Relaxed point defects in Sr3TaAs3O (Pnma)

Each is one defect in a periodic cell, named by the atoms that it adds and removes. Nearby atoms may have rearranged, and its site needn't be the most stable one. Unless it was free, the lattice is the bulk crystal's, which may come from another functional.

As in place of one Ta atom (As25O8Sr24Ta7, charge -1, atomic moments summing to 0.5 μB), relaxed in r2SCAN+rVV10:
64
Lattice="6.3919 -10.6808 0 -6.3919 -10.6808 0 0 0 -12.9392" pbc="T T T"
Ta 2.202 -13.364 -12.318
O 4.08 -13.357 -12.252
Ta -4.19 -13.336 -12.318
O -2.312 -13.345 -12.252
As 1.534 -11.206 -11.354
As 1.534 -4.815 -11.355
Sr -1.597 -15.56 -11.302
As 1.541 -15.505 -11.316
As -4.851 -11.196 -11.315
Sr -1.597 -11.145 -11.272
Sr 4.794 -11.142 -11.302
Sr 1.516 -8.01 -11.286
Sr -1.597 -4.875 -11.272
Sr 1.553 -18.691 -11.182
As 4.762 -8.01 -11.193
As -1.65 -8.011 -11.139
As 1.546 -8.009 -8.311
As 1.48 -18.691 -8.163
Sr 1.582 -15.588 -8.091
As -1.664 -15.506 -8.106
As -1.667 -11.191 -8.074
Sr 1.592 -11.16 -8.133
As 4.73 -11.194 -8.105
Sr -4.809 -11.113 -8.091
Sr 4.61 -8.01 -8.081
Sr 1.59 -4.859 -8.134
As -1.667 -4.83 -8.073
Sr -1.514 -8.011 -8.025
O 0.871 -13.364 -7.188
O 0.871 -2.656 -7.188
Ta -1.005 -13.356 -7.108
Ta -1.006 -2.664 -7.109
As -4.275 -8.011 -5.869
Ta 1.597 -8.01 -5.813
O 3.648 -8.01 -5.799
O -0.403 -8.011 -5.742
Sr -1.739 -16.606 -4.888
Sr 4.653 -10.095 -4.888
As 1.581 -16.605 -4.847
Sr 1.722 -13.399 -4.821
Sr -4.67 -13.302 -4.821
As 1.62 -10.35 -4.8
As -4.812 -10.098 -4.847
Sr -1.428 -10.111 -4.847
Sr -1.428 -5.91 -4.847
As 1.62 -5.67 -4.801
As -1.519 -13.37 -4.738
As -1.52 -2.652 -4.739
As 1.686 -13.389 -1.763
As -4.707 -13.312 -1.762
Sr -1.482 -13.347 -1.704
Sr 1.633 -10.234 -1.665
Sr 1.633 -5.786 -1.666
Sr -1.481 -2.674 -1.704
As -1.509 -16.535 -1.625
Sr 1.62 -16.519 -1.626
Sr -4.771 -10.182 -1.625
As -1.511 -10.154 -1.589
As 4.883 -10.167 -1.626
As -1.511 -5.866 -1.589
O 2.357 -8.01 -0.718
O -4.045 -8.01 -0.639
Ta -2.162 -8.01 -0.587
Ta 4.233 -8.011 -0.641

As in place of one Ta atom (As25O8Sr24Ta7, charge -3, atomic moments summing to 0.4 μB), relaxed in r2SCAN+rVV10:
64
Lattice="6.3919 -10.6808 0 -6.3919 -10.6808 0 0 0 -12.9392" pbc="T T T"
Ta 2.201 -13.358 -12.321
O 4.08 -13.353 -12.254
Ta -4.192 -13.342 -12.322
O -2.312 -13.348 -12.255
Sr -1.592 -15.558 -11.303
As 1.543 -15.497 -11.304
As -4.851 -11.204 -11.304
As 1.535 -11.196 -11.348
Sr -1.606 -11.142 -11.285
Sr 4.799 -11.142 -11.304
Sr 1.504 -8.01 -11.276
Sr -1.605 -4.879 -11.284
As 1.535 -4.823 -11.348
Sr 1.542 -18.691 -11.183
As -1.65 -8.011 -11.155
As 4.742 -8.009 -11.184
As 1.573 -8.011 -8.31
As 1.524 -18.691 -8.193
As -1.678 -15.503 -8.116
As -1.661 -11.192 -8.098
Sr 1.59 -11.159 -8.118
As 4.715 -11.199 -8.118
Sr 4.66 -8.01 -8.059
Sr 1.589 -4.863 -8.117
As -1.663 -4.83 -8.097
Sr 1.574 -15.641 -8.029
Sr -4.816 -11.061 -8.029
Sr -1.537 -8.011 -8.014
O 0.867 -13.367 -7.194
O 0.867 -2.653 -7.195
Ta -1.009 -13.355 -7.117
Ta -1.009 -2.666 -7.118
As -4.06 -8.01 -5.855
O -0.356 -8.011 -5.752
Ta 1.619 -8.011 -5.801
O 3.679 -8.01 -5.793
Sr -1.7 -16.599 -4.88
Sr -1.495 -10.085 -4.866
Sr 4.692 -10.103 -4.88
Sr -1.494 -5.937 -4.865
As 1.558 -16.564 -4.824
As -1.529 -13.357 -4.751
Sr 1.709 -13.432 -4.821
Sr -4.682 -13.269 -4.822
As 1.62 -10.354 -4.788
As -4.835 -10.137 -4.824
As 1.62 -5.666 -4.788
As -1.53 -2.664 -4.751
As 1.674 -13.374 -1.765
As -4.718 -13.329 -1.766
Sr 1.621 -16.511 -1.68
Sr -1.493 -13.347 -1.723
Sr -4.771 -10.19 -1.68
Sr 1.623 -10.239 -1.667
Sr 1.623 -5.781 -1.668
Sr -1.493 -2.673 -1.723
As -1.523 -16.533 -1.6
As -1.513 -10.164 -1.583
As 4.869 -10.167 -1.601
As -1.514 -5.855 -1.582
O -4.054 -8.01 -0.653
O 2.335 -8.01 -0.711
Ta -2.175 -8.01 -0.599
Ta 4.212 -8.01 -0.629

Sr in place of one O atom (As24O7Sr25Ta8, charge +2), loosely relaxed in r2SCAN+rVV10:
64
Lattice="6.3919 -10.6808 0 -6.3919 -10.6808 0 0 0 -12.9392" pbc="T T T"
Ta -4.213 -13.372 -12.31
Ta 2.179 -13.331 -12.31
O -2.342 -13.364 -12.228
O 4.05 -13.34 -12.228
As 1.506 -15.588 -11.496
As -4.887 -11.115 -11.495
Sr -1.613 -11.159 -11.284
As 1.52 -11.201 -11.305
Sr -1.612 -4.864 -11.284
As 1.521 -4.822 -11.306
As -1.563 -18.692 -11.243
Sr -1.62 -15.551 -11.246
Sr 4.771 -11.152 -11.247
As -1.646 -8.011 -11.191
Sr 1.443 -8.011 -11.178
Sr -4.67 -8.011 -10.853
As 1.576 -8.01 -8.187
As -1.67 -15.518 -8.067
Sr 1.571 -15.532 -8.14
Sr -4.82 -11.169 -8.139
As -1.695 -11.194 -8.082
As 4.723 -11.184 -8.068
Sr 1.581 -11.138 -8.116
Sr -1.634 -8.01 -8.116
Sr 4.729 -8.011 -8.117
Sr 1.58 -4.884 -8.116
As -1.696 -4.827 -8.082
As 1.587 -18.691 -8.045
O 0.85 -13.344 -7.191
O 0.849 -2.677 -7.191
Ta -1.025 -13.349 -7.105
Ta -1.025 -2.672 -7.105
O -0.836 -8.011 -5.765
Ta 1.039 -8.01 -5.811
O -0.867 -18.692 -5.714
Ta 1.005 -18.691 -5.701
Sr -1.608 -16.469 -4.832
As 1.657 -16.493 -4.842
Sr -4.669 -13.412 -4.845
Sr 1.723 -13.289 -4.846
As -4.735 -10.208 -4.84
Sr -1.573 -10.216 -4.85
As 1.674 -10.167 -4.846
Sr 4.784 -10.233 -4.832
As 1.674 -5.853 -4.846
Sr -1.573 -5.806 -4.85
As -1.506 -13.347 -4.709
As -1.506 -2.675 -4.709
Sr 1.844 -16.047 -1.832
As -4.665 -13.551 -1.766
As 1.727 -13.151 -1.766
Sr -4.548 -10.655 -1.831
Sr -1.443 -13.398 -1.658
Sr 1.497 -10.16 -1.685
Sr 1.496 -5.862 -1.686
Sr -1.443 -2.624 -1.658
As -1.532 -16.603 -1.611
As -1.554 -10.186 -1.626
As 4.861 -10.099 -1.612
As -1.555 -5.835 -1.627
Sr 0.558 -18.691 -0.813
Ta -2.03 -8.011 -0.642
O 2.137 -8.011 -0.642
Ta 3.991 -8.011 -0.607

Sr in place of one O atom (As24O7Sr25Ta8, charge +3, atomic moments summing to 0.5 μB), loosely relaxed in r2SCAN+rVV10:
64
Lattice="6.3919 -10.6808 0 -6.3919 -10.6808 0 0 0 -12.9392" pbc="T T T"
Ta -4.212 -13.372 -12.319
Ta 2.179 -13.33 -12.317
O -2.344 -13.365 -12.235
O 4.048 -13.338 -12.234
As 1.513 -15.623 -11.554
As -4.879 -11.08 -11.553
Sr -1.613 -11.177 -11.26
As 1.514 -11.208 -11.309
Sr -1.612 -4.845 -11.26
As 1.516 -4.813 -11.31
As -1.54 -18.693 -11.248
Sr -1.62 -15.551 -11.24
Sr 4.771 -11.152 -11.24
As -1.641 -8.011 -11.175
Sr 1.474 -8.01 -11.15
Sr -4.716 -8.011 -10.798
As 1.582 -8.01 -8.174
As -1.668 -15.516 -8.067
Sr 1.569 -15.53 -8.139
Sr -4.822 -11.172 -8.138
As -1.699 -11.192 -8.082
As 4.725 -11.184 -8.067
Sr 1.582 -11.135 -8.111
Sr -1.626 -8.01 -8.096
Sr 4.731 -8.01 -8.107
Sr 1.581 -4.886 -8.111
As -1.7 -4.829 -8.081
As -4.791 -8.01 -8.019
O 0.848 -13.343 -7.195
O 0.847 -2.678 -7.195
Ta -1.026 -13.348 -7.105
Ta -1.026 -2.672 -7.105
O -0.833 -8.011 -5.759
Ta 1.042 -8.01 -5.799
O -0.865 -18.692 -5.707
Ta 1.005 -18.692 -5.681
Sr -4.661 -13.427 -4.86
Sr 1.731 -13.276 -4.859
Sr -1.575 -10.221 -4.872
Sr -1.574 -5.8 -4.872
Sr -1.615 -16.469 -4.84
As 1.658 -16.491 -4.836
As -4.734 -10.213 -4.834
As 1.668 -10.167 -4.834
Sr 4.776 -10.234 -4.84
As 1.669 -5.854 -4.834
As -1.497 -13.347 -4.704
As -1.497 -2.675 -4.703
Sr 1.795 -15.964 -1.872
Sr -4.597 -10.738 -1.871
As 1.734 -13.104 -1.772
As 1.734 -2.918 -1.773
Sr -1.44 -13.414 -1.661
Sr 1.496 -10.139 -1.694
Sr 1.495 -5.883 -1.694
Sr -1.44 -2.608 -1.661
As -1.51 -16.621 -1.61
As -1.587 -10.163 -1.623
As 4.882 -10.081 -1.611
As -1.587 -5.859 -1.622
Sr 0.594 -18.691 -0.853
Ta -2.011 -8.011 -0.605
O 2.135 -8.011 -0.621
Ta 3.992 -8.011 -0.598

Sr in place of one O atom (As24O7Sr25Ta8, charge +1, atomic moments summing to 0.4 μB), loosely relaxed in r2SCAN+rVV10:
64
Lattice="6.3919 -10.6808 0 -6.3919 -10.6808 0 0 0 -12.9392" pbc="T T T"
Ta -4.171 -13.45 -12.231
O -2.294 -13.408 -12.179
Ta 2.221 -13.251 -12.232
O 4.097 -13.293 -12.18
Sr 1.447 -18.691 -11.333
As 1.54 -15.418 -11.271
As -4.854 -11.283 -11.27
As 1.552 -11.119 -11.265
Sr 1.452 -8.009 -11.261
As 1.553 -4.9 -11.264
Sr -1.579 -15.577 -11.201
Sr -1.596 -11.169 -11.245
Sr 4.812 -11.124 -11.203
As -1.75 -8.009 -11.189
Sr -1.595 -4.85 -11.245
As 4.699 -8.01 -11.092
As 1.502 -18.692 -8.297
As 1.469 -8.012 -8.205
Sr 1.577 -15.536 -8.088
Sr -4.814 -11.168 -8.089
Sr 1.566 -11.143 -8.085
Sr -1.735 -8.012 -8.132
Sr 4.616 -8.011 -8.102
Sr 1.566 -4.88 -8.084
As -1.686 -15.504 -8.035
As -1.69 -11.189 -8.048
As 4.707 -11.199 -8.036
As -1.691 -4.834 -8.048
Ta -1.032 -13.339 -7.068
O 0.843 -13.343 -7.129
Ta -1.032 -2.684 -7.068
O 0.843 -2.68 -7.129
Ta 0.979 -18.692 -5.928
Ta 0.977 -8.011 -5.821
O -0.898 -18.692 -5.738
O -0.898 -8.012 -5.748
Sr -1.656 -16.419 -4.89
Sr 4.736 -10.284 -4.89
As 1.618 -16.553 -4.813
Sr -4.713 -13.37 -4.759
Sr 1.679 -13.332 -4.759
Sr -1.619 -10.204 -4.797
As 1.637 -10.164 -4.841
As -4.774 -10.149 -4.812
As 1.636 -5.858 -4.842
Sr -1.619 -5.819 -4.798
As -1.546 -13.33 -4.681
As -1.546 -2.692 -4.682
Sr 0.62 -18.692 -2.783
As -4.664 -13.53 -1.692
As 1.728 -13.172 -1.693
Sr 1.617 -10.12 -1.656
Sr 1.615 -5.9 -1.657
As -1.402 -16.575 -1.622
Sr -1.438 -13.4 -1.624
As -1.513 -10.224 -1.608
As 4.991 -10.125 -1.622
As -1.515 -5.798 -1.61
Sr -1.437 -2.62 -1.625
Sr 1.79 -16.116 -1.412
Sr -4.601 -10.59 -1.413
Ta -1.896 -8.01 -0.654
O 2.405 -8.009 -0.663
Ta 4.277 -8.009 -0.534

Sr in place of one O atom (As24O7Sr25Ta8, charge -1, atomic moments summing to 0.5 μB), loosely relaxed in r2SCAN+rVV10:
64
Lattice="6.3919 -10.6808 0 -6.3919 -10.6808 0 0 0 -12.9392" pbc="T T T"
Ta -4.165 -13.452 -12.224
O -2.287 -13.409 -12.167
O 4.104 -13.291 -12.167
Ta 2.226 -13.247 -12.224
Sr 1.437 -18.69 -11.307
As 1.537 -15.427 -11.271
As -4.854 -11.272 -11.272
Sr -1.617 -11.149 -11.254
As 1.545 -11.109 -11.264
Sr 1.436 -8.009 -11.297
Sr -1.617 -4.871 -11.252
As 1.545 -4.909 -11.264
Sr -1.573 -15.591 -11.208
Sr 4.819 -11.11 -11.209
As -1.779 -8.009 -11.175
As 4.681 -8.01 -11.09
As 1.492 -18.693 -8.301
As 1.45 -8.012 -8.225
Sr 1.576 -15.561 -8.074
Sr -4.816 -11.143 -8.076
Sr 1.567 -11.143 -8.089
Sr -1.757 -8.012 -8.136
Sr 4.618 -8.011 -8.113
Sr 1.567 -4.88 -8.088
As -1.69 -15.518 -8.022
As -1.69 -11.193 -8.049
As 4.702 -11.186 -8.023
As -1.69 -4.83 -8.048
Ta -1.026 -13.343 -7.069
O 0.85 -13.346 -7.134
Ta -1.026 -2.679 -7.069
O 0.851 -2.676 -7.134
Ta 0.956 -18.693 -5.923
Ta 0.966 -8.011 -5.838
O -0.92 -18.693 -5.747
O -0.911 -8.012 -5.736
Sr -1.649 -16.427 -4.875
Sr 4.743 -10.276 -4.875
As 1.634 -10.163 -4.854
As 1.633 -5.859 -4.854
As 1.615 -16.538 -4.815
Sr -4.705 -13.368 -4.753
Sr 1.687 -13.336 -4.753
As -4.777 -10.165 -4.814
Sr -1.628 -10.206 -4.793
Sr -1.628 -5.817 -4.795
As -1.532 -13.33 -4.679
As -1.532 -2.692 -4.68
Sr 0.724 -18.691 -2.763
As -4.653 -13.537 -1.697
As 1.738 -13.166 -1.697
Sr 1.617 -10.116 -1.655
Sr 1.616 -5.905 -1.655
As -1.381 -16.576 -1.643
Sr -1.438 -13.4 -1.619
As -1.521 -10.233 -1.614
As 5.012 -10.125 -1.644
As -1.521 -5.788 -1.617
Sr -1.438 -2.62 -1.618
Sr 1.767 -16.094 -1.387
Sr -4.625 -10.609 -1.389
Ta -1.872 -8.01 -0.655
O 2.422 -8.01 -0.691
Ta 4.3 -8.01 -0.546

Sr in place of one As atom (As23O8Sr25Ta8, charge +1, atomic moments summing to 1 μB), loosely relaxed in r2SCAN+rVV10:
64
Lattice="6.3919 -10.6808 0 -6.3919 -10.6808 0 0 0 -12.9392" pbc="T T T"
Ta -4.237 -13.251 -12.41
Ta 2.181 -13.283 -12.318
O -2.36 -13.256 -12.197
O 4.053 -13.277 -12.239
Sr -1.601 -15.526 -11.355
As 1.518 -11.118 -11.358
Sr 1.446 -18.59 -11.274
As 1.515 -15.436 -11.315
As -4.859 -11.11 -11.304
Sr 4.773 -11.082 -11.282
Sr -1.587 -10.991 -11.349
Sr 1.434 -7.936 -11.267
Sr -1.626 -4.781 -11.269
As 1.525 -4.691 -11.274
As -1.758 -7.902 -11.102
As 4.688 -7.948 -11.137
Sr -3.767 -13.206 -9.207
Sr 1.542 -11.172 -8.176
As 1.36 -8.108 -8.209
Sr 1.466 -15.579 -8.091
As -1.852 -15.391 -8.077
As 4.682 -11.063 -8.063
Sr 4.501 -7.89 -8.107
As -1.779 -4.73 -8.063
As -1.817 -11.145 -8.047
Sr -1.85 -7.955 -8.029
Sr -4.998 -10.467 -7.885
Sr 1.335 -5.151 -7.937
O 0.916 -2.588 -7.383
O 0.842 -13.338 -7.203
Ta -0.976 -2.566 -7.183
Ta -1.026 -13.285 -7.02
O -0.87 -18.62 -5.836
Ta 0.996 -18.571 -5.813
Ta 0.956 -8.036 -5.791
O -0.917 -7.985 -5.687
As 1.74 -16.415 -4.921
Sr -4.625 -13.254 -4.903
As 1.693 -5.877 -4.854
Sr -1.56 -16.425 -4.792
Sr 1.766 -13.299 -4.826
Sr -1.649 -10.175 -4.759
As 1.649 -10.169 -4.849
As -4.757 -10.089 -4.8
Sr 4.802 -10.136 -4.787
Sr -1.567 -5.737 -4.763
As -1.419 -2.595 -4.788
As -1.475 -13.303 -4.644
As -4.701 -13.276 -1.846
As 1.703 -13.28 -1.769
Sr 1.624 -16.41 -1.69
Sr 1.615 -10.142 -1.653
Sr 1.62 -5.735 -1.654
Sr -1.471 -2.592 -1.696
As -1.513 -16.478 -1.58
Sr -1.451 -13.271 -1.637
Sr -4.794 -10.116 -1.649
As -1.523 -10.064 -1.55
As 4.864 -10.094 -1.57
As -1.508 -5.777 -1.564
O -4.079 -7.913 -0.666
O 2.322 -7.934 -0.682
Ta -2.203 -7.913 -0.578
Ta 4.196 -7.947 -0.599

Sr in place of one As atom (As23O8Sr25Ta8, charge +3), loosely relaxed in r2SCAN+rVV10:
64
Lattice="6.3919 -10.6808 0 -6.3919 -10.6808 0 0 0 -12.9392" pbc="T T T"
Ta -4.229 -13.245 -12.425
Ta 2.179 -13.285 -12.311
O -2.359 -13.254 -12.207
O 4.05 -13.276 -12.238
Sr -1.576 -15.526 -11.392
As 1.525 -11.118 -11.356
Sr -1.561 -10.994 -11.368
Sr 1.446 -18.577 -11.314
As 1.52 -15.446 -11.312
As -4.86 -11.121 -11.279
Sr 4.755 -11.077 -11.29
Sr 1.435 -7.946 -11.278
Sr -1.633 -4.783 -11.27
As 1.527 -4.681 -11.292
As -1.766 -7.908 -11.088
As 4.705 -7.943 -11.118
Sr -3.822 -13.238 -9.221
Sr 1.556 -11.172 -8.19
As 1.33 -8.122 -8.217
Sr 1.505 -15.508 -8.146
As -1.84 -15.384 -8.062
As 4.67 -11.074 -8.061
Sr 4.425 -7.91 -8.096
As -1.854 -11.182 -8.034
Sr -5.072 -10.515 -7.965
Sr -1.827 -7.955 -8.023
As -1.784 -4.736 -8.049
Sr 1.304 -5.172 -7.933
O 0.909 -2.585 -7.372
O 0.841 -13.326 -7.182
Ta -0.989 -2.574 -7.172
Ta -1.022 -13.288 -7.02
O -0.876 -18.589 -5.829
Ta 0.958 -8.035 -5.792
Ta 0.97 -18.573 -5.72
O -0.913 -7.991 -5.688
As 1.705 -16.417 -4.946
Sr -4.624 -13.295 -4.905
As 1.652 -10.166 -4.85
As -4.707 -10.05 -4.87
As 1.683 -5.869 -4.867
Sr -1.603 -16.413 -4.75
Sr 1.776 -13.278 -4.808
Sr 4.774 -10.142 -4.781
As -1.41 -2.592 -4.777
As -1.477 -13.299 -4.653
Sr -1.589 -10.17 -4.701
Sr -1.559 -5.744 -4.74
As -4.693 -13.261 -1.844
As 1.706 -13.279 -1.763
Sr 1.635 -16.398 -1.675
Sr -4.772 -10.101 -1.668
Sr 1.626 -5.753 -1.671
Sr -1.485 -2.593 -1.686
As -1.504 -16.474 -1.58
Sr -1.428 -13.268 -1.633
Sr 1.629 -10.14 -1.643
As 4.889 -10.085 -1.587
As -1.5 -5.774 -1.554
As -1.516 -10.067 -1.54
O -4.065 -7.915 -0.679
O 2.349 -7.931 -0.675
Ta -2.191 -7.911 -0.575
Ta 4.22 -7.945 -0.594

Sr in place of one As atom (As23O8Sr25Ta8, charge +5), relaxed in r2SCAN+rVV10:
64
Lattice="6.3919 -10.6808 0 -6.3919 -10.6808 0 0 0 -12.9392" pbc="T T T"
Ta -4.148 -13.415 -12.241
O -2.276 -13.369 -12.164
Ta 2.17 -13.194 -12.171
O 4.002 -13.324 -12.073
Sr 1.385 -18.877 -11.341
As -4.874 -11.278 -11.272
As 1.541 -11.098 -11.257
As 1.629 -4.88 -11.271
Sr -1.398 -4.839 -11.255
Sr -1.644 -15.548 -11.156
Sr -1.644 -11.1 -11.23
Sr 1.399 -7.951 -11.221
As -1.869 -7.923 -11.19
Sr 4.816 -11.124 -11.111
As 4.663 -7.992 -11.027
As 1.49 -18.622 -8.285
As 1.491 -7.954 -8.195
Sr -4.778 -11.14 -8.079
As -1.64 -11.132 -8.056
Sr -1.717 -7.953 -8.114
Sr 1.613 -4.813 -8.067
As -1.708 -4.739 -8.133
As -1.598 -15.448 -8.047
Sr 1.619 -11.081 -8.01
As 4.746 -11.123 -7.972
Sr 4.62 -7.95 -8.023
Sr 1.612 -15.509 -7.867
Ta -0.99 -13.27 -7.053
O 0.885 -13.284 -7.075
Ta -1.025 -2.625 -7.052
O 0.845 -2.632 -7.113
Ta 1.04 -18.656 -5.914
Ta 1.006 -7.961 -5.809
O -0.822 -18.641 -5.655
O -0.863 -7.953 -5.735
Sr -1.621 -16.358 -4.863
Sr 4.767 -10.245 -4.863
As 1.675 -16.529 -4.758
Sr -4.695 -13.326 -4.756
As -4.724 -10.091 -4.795
Sr -1.57 -10.146 -4.769
As 1.676 -10.107 -4.822
As 1.68 -5.807 -4.846
As -1.524 -13.274 -4.671
Sr 1.696 -13.238 -4.717
Sr -1.554 -5.775 -4.749
As -1.544 -2.66 -4.658
Sr 0.535 -18.683 -2.75
As -4.65 -13.5 -1.691
Sr 1.64 -10.053 -1.693
Sr 1.654 -5.843 -1.672
Sr 1.903 -16.1 -1.595
Sr -1.467 -13.325 -1.625
As 1.709 -13.139 -1.575
Sr -1.402 -2.583 -1.59
As -1.446 -10.11 -1.518
As 5.012 -10.067 -1.491
As -1.45 -5.778 -1.506
As -1.295 -16.532 -1.447
Sr -4.53 -10.569 -1.45
O -4.14 -7.956 -0.886
Ta -2.24 -7.952 -0.653
O 2.366 -7.964 -0.623
Ta 4.225 -7.965 -0.451

Sr in place of one As atom (As23O8Sr25Ta8, charge -1), loosely relaxed in r2SCAN+rVV10:
64
Lattice="6.3919 -10.6808 0 -6.3919 -10.6808 0 0 0 -12.9392" pbc="T T T"
Ta -4.128 -13.411 -12.221
Ta 2.187 -13.27 -12.17
O -2.255 -13.361 -12.134
O 4.042 -13.339 -12.068
Sr 1.444 -18.785 -11.325
As 1.557 -11.088 -11.258
As 1.602 -4.877 -11.276
Sr -1.444 -15.526 -11.245
As -4.872 -11.266 -11.25
Sr -1.568 -11.125 -11.209
Sr 4.754 -11.103 -11.168
As -1.786 -7.98 -11.192
Sr 1.444 -7.992 -11.222
Sr -1.554 -4.859 -11.217
As 4.713 -7.955 -11.04
As 1.495 -18.613 -8.307
As 1.474 -7.949 -8.189
Sr 1.592 -15.442 -8.125
Sr 1.574 -11.092 -8.075
Sr -1.737 -7.972 -8.113
Sr 4.642 -7.952 -8.053
Sr 1.607 -4.827 -8.079
As -1.649 -15.456 -8.03
Sr -4.798 -11.083 -8.043
As -1.682 -11.115 -8.01
As 4.73 -11.135 -7.984
As -1.671 -4.777 -8.046
O 0.872 -13.283 -7.103
O 0.874 -2.626 -7.119
Ta -1.002 -13.284 -7.05
Ta -1.004 -2.632 -7.04
Ta 1.02 -18.624 -5.914
Ta 0.995 -7.949 -5.801
O -0.856 -18.625 -5.674
O -0.881 -7.947 -5.715
As 1.656 -16.49 -4.816
Sr -1.6 -16.343 -4.835
Sr -1.584 -10.157 -4.761
Sr 4.773 -10.241 -4.835
As -4.74 -10.069 -4.761
As 1.664 -10.118 -4.847
As 1.673 -5.797 -4.814
Sr -4.675 -13.311 -4.742
As -1.52 -13.269 -4.655
Sr 1.689 -13.295 -4.703
Sr -1.596 -5.771 -4.746
As -1.506 -2.655 -4.648
Sr 0.525 -18.602 -2.742
As -4.642 -13.48 -1.686
As 1.734 -13.168 -1.684
Sr -1.394 -13.349 -1.613
Sr 1.677 -10.137 -1.633
As 5.03 -10.087 -1.584
Sr 1.67 -5.844 -1.622
Sr -1.477 -2.602 -1.57
As -1.377 -16.518 -1.493
As -1.459 -10.147 -1.525
As -1.469 -5.787 -1.528
Sr -4.574 -10.542 -1.427
Sr 1.795 -16.054 -1.322
O -4.117 -7.972 -0.868
Ta -2.217 -7.966 -0.661
O 2.36 -7.992 -0.647
Ta 4.233 -7.986 -0.483

Sr in place of one As atom (As23O8Sr25Ta8, charge -3), loosely relaxed in r2SCAN+rVV10:
64
Lattice="6.3919 -10.6808 0 -6.3919 -10.6808 0 0 0 -12.9392" pbc="T T T"
Sr 0.777 -16.235 -12.352
Ta -4.341 -13.414 -12.331
O -2.479 -13.399 -12.193
Ta 2.139 -13.292 -12.216
O 4.031 -13.365 -12.136
As 1.399 -4.917 -11.379
As -4.944 -11.311 -11.252
As 1.583 -11.078 -11.287
Sr 4.748 -11.109 -11.275
Sr 1.547 -8.016 -11.26
Sr -1.68 -4.878 -11.264
As -1.435 -18.552 -11.232
Sr -1.544 -11.274 -11.247
As -1.615 -8.064 -11.167
Sr -4.725 -8.421 -11.137
Sr -1.967 -15.444 -10.96
Sr 1.538 -15.466 -8.274
As 1.537 -18.665 -8.239
Sr -1.63 -18.621 -8.191
As 1.56 -7.97 -8.215
Sr 1.594 -11.089 -8.081
Sr -1.686 -7.978 -8.14
Sr 1.525 -4.856 -8.071
As -1.683 -4.729 -8.112
Sr -4.781 -11.069 -8.007
As -1.67 -11.091 -8
As 4.743 -11.09 -8.032
As -1.732 -15.457 -7.948
O 0.862 -13.283 -7.168
O 0.886 -2.619 -7.158
Ta -1.006 -13.269 -7.05
Ta -0.991 -2.587 -7.09
Ta 1.034 -18.625 -5.856
O -0.841 -18.631 -5.777
Ta 1.034 -7.965 -5.827
O -0.845 -7.942 -5.768
As 1.745 -16.329 -5.255
Sr -1.562 -16.394 -4.873
As 1.703 -5.785 -4.875
Sr -1.508 -5.69 -4.935
Sr -4.637 -13.272 -4.785
Sr 1.719 -13.298 -4.755
Sr -1.564 -10.15 -4.756
Sr 4.837 -10.169 -4.804
As -4.691 -10.083 -4.787
As 1.692 -10.108 -4.803
As -1.481 -2.605 -4.689
As -1.465 -13.269 -4.637
Sr 1.802 -16.868 -2.366
As -4.729 -13.42 -1.8
As -1.319 -16.589 -1.671
As 1.687 -13.624 -1.697
As -1.483 -5.963 -1.737
Sr 1.656 -5.853 -1.686
Sr -1.451 -13.438 -1.575
Sr -4.779 -10.313 -1.569
Sr 1.659 -10.336 -1.567
As 4.896 -10.259 -1.564
Sr -1.53 -2.753 -1.62
As -1.519 -10.255 -1.5
Ta 4.287 -8.052 -0.664
O -4.065 -8.02 -0.678
O 2.412 -8.04 -0.704
Ta -2.171 -8.045 -0.61

Sr in place of one As atom (As23O8Sr25Ta8, charge +2, atomic moments summing to 0.5 μB), loosely relaxed in r2SCAN+rVV10:
64
Lattice="6.3919 -10.6808 0 -6.3919 -10.6808 0 0 0 -12.9392" pbc="T T T"
Ta -4.233 -13.248 -12.411
Ta 2.182 -13.287 -12.315
O -2.359 -13.257 -12.198
O 4.054 -13.278 -12.239
Sr -1.588 -15.529 -11.366
As 1.52 -11.122 -11.361
Sr -1.577 -10.993 -11.352
Sr 1.448 -18.579 -11.298
As 1.518 -15.441 -11.311
As -4.86 -11.116 -11.285
Sr 4.763 -11.082 -11.286
Sr 1.438 -7.944 -11.272
Sr -1.631 -4.782 -11.266
As 1.525 -4.691 -11.289
As -1.762 -7.906 -11.094
As 4.7 -7.95 -11.128
Sr -3.773 -13.236 -9.205
Sr 1.535 -11.167 -8.183
As 1.346 -8.111 -8.212
Sr 1.492 -15.529 -8.116
As -1.83 -15.401 -8.06
As 4.663 -11.077 -8.06
Sr 4.458 -7.906 -8.103
As -1.775 -4.74 -8.054
As -1.837 -11.154 -8.038
Sr -1.829 -7.957 -8.026
Sr -5.049 -10.513 -7.949
Sr 1.327 -5.158 -7.936
O 0.906 -2.582 -7.382
O 0.84 -13.326 -7.194
Ta -0.988 -2.575 -7.177
Ta -1.027 -13.286 -7.013
O -0.894 -18.589 -5.822
Ta 0.956 -18.579 -5.778
Ta 0.958 -8.033 -5.791
O -0.914 -7.989 -5.687
As 1.7 -16.418 -4.937
Sr -4.623 -13.277 -4.907
As -4.706 -10.049 -4.856
As 1.68 -5.869 -4.86
Sr -1.591 -16.401 -4.77
Sr 1.77 -13.288 -4.819
As 1.655 -10.164 -4.846
Sr 4.787 -10.144 -4.792
Sr -1.574 -5.741 -4.759
As -1.412 -2.595 -4.779
Sr -1.6 -10.177 -4.724
As -1.48 -13.294 -4.64
As -4.696 -13.261 -1.843
As 1.707 -13.279 -1.767
Sr 1.629 -16.405 -1.682
Sr -4.776 -10.111 -1.663
Sr 1.626 -5.743 -1.666
Sr -1.475 -2.593 -1.691
As -1.509 -16.474 -1.576
Sr -1.439 -13.268 -1.628
Sr 1.625 -10.141 -1.646
As 4.881 -10.086 -1.587
As -1.503 -5.776 -1.561
As -1.516 -10.066 -1.544
O -4.069 -7.916 -0.675
O 2.34 -7.932 -0.678
Ta -2.194 -7.913 -0.575
Ta 4.212 -7.945 -0.598
